Relaxed crystal structures

RaPtF6 (R-3m), relaxed in r2SCAN+rVV10:
{"group": "R-3m", "cell": {"a": 7.558, "c": 7.357}, "sites": [["Ra", "3a", 0, 0, 0], ["Pt", "3b", 0, 0, 0.5], ["F", "18h", 0.1166, 0.8834, 0.6631]]}

RaPtF6 (R-3), relaxed in r2SCAN+rVV10:
{"group": "R-3", "cell": {"a": 7.413, "c": 7.335}, "sites": [["Ra", "3a", 0, 0, 0], ["Pt", "3b", 0, 0, 0.5], ["F", "18f", 0.0565, 0.2292, 0.6629]]}

RbVF6 (R-3m), relaxed in r2SCAN+rVV10:
{"group": "R-3m", "cell": {"a": 7.493, "c": 7.347}, "sites": [["Rb", "3a", 0, 0, 0], ["V", "3b", 0, 0, 0.5], ["F", "18h", 0.1113, 0.8887, 0.6417]]}
